Relaxed surfaces of GdMnAl4 (Cmcm)

Miller indices refer to the conventional cell with roughly a = 4.1 Å, b = 15.8 Å, c = 6.7 Å. A slab's termination, or an adsorbate's site, needn't be the most stable one. Unless it was free, the lattice is the bulk crystal's, which may come from another functional.

A (112) slab (80 Al, 20 Gd and 20 Mn atoms), relaxed in r2SCAN with the first 32 atoms held:
120
Lattice="10.591 0 0 3.2265 16.1984 0 0 0 27.0453" pbc="T T F"
Mn 9.557 3.852 11.561
Mn 11.17 11.951 11.561
Al 7.135 2.958 11.703
Al 8.749 11.057 11.703
Al 5.069 5.141 12.791
Al 6.682 13.24 12.791
Mn 2.648 4.248 12.934
Mn 4.261 12.347 12.934
Gd 7.943 6.046 13.224
Gd 9.557 14.145 13.224
Al 2.648 6.693 13.329
Al 4.261 14.792 13.329
Al 10.818 5.051 13.35
Al 12.431 13.15 13.35
Al 5.296 7.893 13.523
Al 10.591 7.893 13.523
Al 6.909 15.992 13.523
Al 12.204 15.992 13.523
Al 6.33 0.994 13.717
Al 8.751 2.636 13.695
Al 7.943 9.093 13.717
Al 10.364 10.736 13.695
Gd 1.034 1.641 13.821
Gd 2.648 9.74 13.821
Mn 6.33 3.44 14.112
Mn 7.943 11.539 14.112
Al 3.909 2.546 14.254
Al 5.522 10.645 14.254
Al 1.842 4.729 15.342
Al 3.456 12.828 15.342
Mn 10.012 3.835 15.484
Mn 11.626 11.935 15.484
Al 11.455 6.222 7.645
Al 13.068 14.321 7.645
Mn 9.167 5.027 7.653
Mn 10.781 13.126 7.653
Al 6.736 5.879 8.071
Al 8.349 13.978 8.071
Gd 3.869 6.855 8.272
Al 9.174 7.51 8.33
Gd 5.482 14.955 8.272
Al 10.787 15.609 8.33
Al 4.517 3.353 8.389
Al 6.131 11.452 8.389
Al 5.003 0.553 8.516
Al 6.616 8.652 8.516
Al 10.312 0.593 8.631
Al 11.926 8.692 8.631
Al 2.253 1.795 8.724
Al 3.867 9.895 8.724
Gd 7.538 2.486 8.813
Mn 2.221 4.344 8.839
Gd 9.152 10.585 8.813
Mn 3.834 12.443 8.839
Al 10.443 3.318 9.009
Al 12.056 11.417 9.009
Al 8.294 5.556 10.176
Al 9.907 13.655 10.176
Mn 5.85 4.613 10.25
Mn 7.464 12.712 10.25
Al 3.443 5.401 10.801
Gd 11.207 6.428 10.777
Al 5.932 7.075 10.775
Al 5.056 13.5 10.801
Gd 12.82 14.527 10.777
Al 7.545 15.175 10.775
Al 1.637 0.201 11.007
Al 6.921 0.182 10.983
Al 3.25 8.3 11.007
Al 8.534 8.281 10.983
Al 1.402 3.097 11.093
Al 3.015 11.196 11.093
Al 9.591 1.403 11.189
Al 11.205 9.503 11.189
Gd 4.29 2.045 11.339
Gd 5.903 10.145 11.339
Gd 4.688 5.642 15.707
Gd 6.301 13.741 15.707
Al 9.977 6.284 15.856
Al 11.591 14.383 15.856
Al 7.576 4.59 15.952
Al 7.341 7.486 16.038
Al 9.189 12.689 15.952
Al 8.954 15.586 16.038
Al 2.057 7.505 16.063
Al 3.67 15.604 16.063
Al 5.535 2.286 16.245
Al 7.148 10.385 16.245
Al 3.046 0.612 16.27
Gd 8.362 1.259 16.268
Al 4.659 8.711 16.27
Gd 9.976 9.358 16.268
Mn 3.127 3.074 16.795
Mn 4.741 11.173 16.795
Al 0.684 2.131 16.869
Al 2.297 10.23 16.869
Al 9.126 4.369 18.036
Al 10.739 12.468 18.036
Mn 6.757 3.343 18.206
Gd 1.439 5.201 18.232
Mn 8.37 11.443 18.206
Gd 3.053 13.301 18.232
Al 6.724 5.892 18.322
Al 8.338 13.991 18.322
Al 9.256 7.094 18.414
Al 10.87 15.194 18.414
Al 3.975 7.134 18.53
Al 5.588 15.233 18.53
Al 10.395 0.177 18.716
Al 4.46 4.334 18.657
Al 12.008 8.276 18.716
Al 6.074 12.433 18.657
Gd 5.109 0.832 18.773
Gd 6.722 8.931 18.773
Al 2.242 1.808 18.974
Al 3.855 9.907 18.974
Al 8.114 1.465 19.4
Mn 10.401 2.661 19.392
Al 9.727 9.565 19.4
Mn 12.015 10.76 19.392

A (010) slab (32 Al, 8 Gd and 8 Mn atoms), relaxed in r2SCAN:
48
Lattice="6.6201 0 0 0 8.2671 0 0 0 31.371" pbc="T T F"
Al 3.484 6.2 7.989
Al 6.446 6.2 7.989
Al 4.965 4.201 8.894
Al 4.965 8.2 8.894
Gd 1.655 4.241 9.63
Gd 1.655 8.159 9.63
Al 3.664 2.067 10.387
Al 6.266 2.067 10.387
Al 3.706 6.2 10.705
Al 6.224 6.2 10.705
Mn 4.965 0.097 11.396
Mn 4.965 4.037 11.396
Mn 1.655 2.067 11.925
Mn 1.655 6.2 12.056
Al 0.37 4.135 12.863
Al 2.94 4.135 12.863
Al 0.37 8.266 12.863
Al 2.94 8.266 12.863
Gd 4.965 2.067 13.799
Gd 4.965 6.2 13.807
Al 1.655 2.067 14.446
Al 1.655 6.2 14.51
Al 0 0 15.686
Al 3.311 0 15.686
Al 0 4.134 15.686
Al 3.311 4.134 15.686
Al 4.965 2.067 16.861
Al 4.965 6.2 16.925
Gd 1.655 2.067 17.564
Gd 1.655 6.2 17.572
Al 3.68 0.001 18.508
Al 6.25 0.001 18.508
Al 3.68 4.132 18.508
Al 6.25 4.132 18.508
Mn 4.965 2.067 19.315
Mn 4.965 6.2 19.446
Mn 1.655 4.23 19.975
Mn 1.655 8.17 19.975
Al 0.396 2.067 20.666
Al 2.914 2.067 20.666
Al 0.354 6.2 20.984
Al 2.956 6.2 20.984
Gd 4.965 0.108 21.741
Gd 4.965 4.026 21.741
Al 1.655 0.068 22.477
Al 1.655 4.066 22.477
Al 0.174 2.067 23.383
Al 3.136 2.067 23.383

A (150) slab (80 Al, 20 Gd and 20 Mn atoms), relaxed in r2SCAN:
120
Lattice="6.6201 0 0 0 26.1318 0 0 0 27.245" pbc="T T F"
Mn 4.965 5.78 7.423
Mn 4.965 18.846 7.423
Al 3.682 3.652 8.23
Al 6.249 3.652 8.23
Al 3.682 16.718 8.23
Al 6.249 16.718 8.23
Al 4.965 0.266 8.318
Al 4.965 13.332 8.318
Gd 4.965 8.798 8.467
Gd 4.965 21.864 8.467
Al 0.244 11.4 8.602
Al 3.066 11.4 8.602
Al 0.244 24.466 8.602
Al 3.066 24.466 8.602
Al 1.655 9.031 8.691
Al 1.655 22.097 8.691
Al 0.359 6.578 8.818
Al 2.951 6.578 8.818
Al 0.359 19.644 8.818
Al 2.951 19.644 8.818
Gd 1.655 1.198 8.859
Gd 1.655 14.264 8.859
Mn 1.655 4.394 9.355
Mn 1.655 17.46 9.355
Mn 4.965 2.19 9.974
Mn 4.965 15.256 9.974
Al 4.965 10.597 10.795
Al 4.965 23.662 10.795
Al 3.675 0.087 10.86
Al 6.256 0.087 10.86
Gd 4.965 5.449 10.929
Al 3.675 13.153 10.86
Al 6.256 13.153 10.86
Gd 4.965 18.515 10.929
Al 0.035 8.184 11.095
Al 3.276 8.184 11.095
Al 0.035 21.25 11.095
Al 3.276 21.25 11.095
Al 0.345 3.18 11.262
Al 2.965 3.18 11.262
Al 0.345 16.246 11.262
Al 2.965 16.246 11.262
Al 1.655 5.829 11.374
Gd 1.655 10.936 11.429
Al 1.655 18.895 11.374
Gd 1.655 24.002 11.429
Mn 1.655 1.063 11.925
Mn 1.655 14.129 11.925
Mn 4.965 12.03 12.793
Mn 4.965 25.096 12.793
Gd 4.965 2.141 13.353
Al 4.965 7.264 13.356
Al 3.681 9.875 13.384
Al 6.25 9.875 13.384
Gd 4.965 15.207 13.353
Al 4.965 20.33 13.356
Al 3.681 22.941 13.384
Al 6.25 22.941 13.384
Al 0 4.904 13.622
Al 3.31 4.904 13.622
Al 0 17.97 13.622
Al 3.31 17.97 13.622
Al 1.655 2.544 13.889
Gd 1.655 7.667 13.892
Al 0.371 12.998 13.861
Al 2.939 12.998 13.861
Al 1.655 15.61 13.889
Gd 1.655 20.733 13.892
Al 0.371 26.064 13.861
Al 2.939 26.064 13.861
Mn 1.655 10.843 14.452
Mn 1.655 23.909 14.452
Mn 4.965 8.745 15.32
Mn 4.965 21.81 15.32
Gd 4.965 11.937 15.816
Gd 4.965 25.003 15.816
Al 4.965 3.979 15.871
Al 4.965 17.045 15.871
Al 3.655 6.628 15.983
Al 6.275 6.628 15.983
Al 3.655 19.694 15.983
Al 6.275 19.694 15.983
Al 3.345 1.624 16.15
Al 6.586 1.624 16.15
Al 3.345 14.69 16.15
Al 6.586 14.69 16.15
Gd 1.655 4.359 16.316
Gd 1.655 17.424 16.316
Al 0.365 9.72 16.385
Al 2.945 9.72 16.385
Al 0.365 22.786 16.385
Al 2.945 22.786 16.385
Al 1.655 12.277 16.45
Al 1.655 25.343 16.45
Mn 1.655 7.618 17.271
Mn 1.655 20.683 17.271
Mn 4.965 5.413 17.89
Mn 4.965 18.479 17.89
Al 3.67 3.23 18.427
Al 6.261 3.23 18.427
Gd 4.965 8.61 18.386
Al 3.67 16.296 18.427
Al 6.261 16.296 18.427
Gd 4.965 21.676 18.386
Al 4.965 0.776 18.554
Al 3.554 11.474 18.643
Al 6.376 11.474 18.643
Al 4.965 13.842 18.554
Al 3.554 24.54 18.643
Al 6.376 24.54 18.643
Gd 1.655 1.01 18.778
Gd 1.655 14.076 18.778
Al 1.655 9.542 18.927
Al 1.655 22.608 18.927
Al 0.372 6.156 19.015
Al 2.938 6.156 19.015
Al 0.372 19.222 19.015
Al 2.938 19.222 19.015
Mn 1.655 4.028 19.822
Mn 1.655 17.094 19.822

A (100) slab (48 Al, 12 Gd and 12 Mn atoms), relaxed in r2SCAN:
72
Lattice="6.6201 0 0 0 15.991 0 0 0 25.7139" pbc="T T F"
Mn 1.655 4.317 7.542
Mn 4.965 11.672 7.543
Al 3.675 2.656 7.601
Al 6.255 2.656 7.601
Al 0.366 13.329 7.603
Al 2.944 13.329 7.603
Gd 4.965 6.035 7.714
Gd 1.655 9.956 7.714
Al 1.655 6.844 7.824
Al 4.965 9.146 7.823
Al 0.01 -0.001 7.877
Al 3.3 -0.001 7.877
Mn 4.965 3.709 9.674
Al 0.368 5.19 9.745
Al 2.942 5.19 9.745
Al 0 7.995 9.735
Al 3.31 7.995 9.735
Al 3.678 10.799 9.745
Al 6.252 10.799 9.745
Mn 1.655 12.28 9.678
Al 4.965 1.216 9.772
Gd 1.655 1.922 9.786
Gd 4.965 14.071 9.785
Al 1.655 14.772 9.777
Al 0 0.001 11.809
Al 3.31 0.001 11.809
Al 3.682 2.866 11.828
Al 6.248 2.866 11.828
Mn 1.655 4.308 11.798
Gd 4.965 6.124 11.836
Al 1.655 6.776 11.828
Al 4.965 9.214 11.828
Gd 1.655 9.865 11.836
Mn 4.965 11.683 11.797
Al 0.372 13.125 11.829
Al 2.938 13.125 11.829
Al 4.965 1.219 13.886
Gd 1.655 1.871 13.878
Mn 4.965 3.688 13.916
Al 0.372 5.129 13.886
Al 2.938 5.129 13.886
Al 0 7.995 13.905
Al 3.31 7.995 13.905
Al 3.682 10.861 13.885
Al 6.248 10.861 13.885
Mn 1.655 12.304 13.917
Gd 4.965 14.121 13.878
Al 1.655 14.773 13.886
Gd 4.965 6.074 15.927
Al 1.655 6.779 15.942
Al 4.965 9.215 15.937
Gd 1.655 9.915 15.929
Al 0 0.001 15.979
Al 3.31 0.001 15.979
Al 3.678 2.806 15.969
Al 6.252 2.806 15.969
Mn 1.655 4.287 16.04
Mn 4.965 11.707 16.036
Al 0.368 13.187 15.969
Al 2.942 13.187 15.969
Al 3.32 7.997 17.837
Al 6.61 7.997 17.837
Al 4.965 1.151 17.89
Al 1.655 14.841 17.89
Gd 1.655 1.96 17.999
Gd 4.965 14.031 18
Al 0.365 5.34 18.113
Al 2.945 5.34 18.113
Al 3.676 10.658 18.111
Al 6.254 10.658 18.111
Mn 4.965 3.678 18.172
Mn 1.655 12.315 18.171
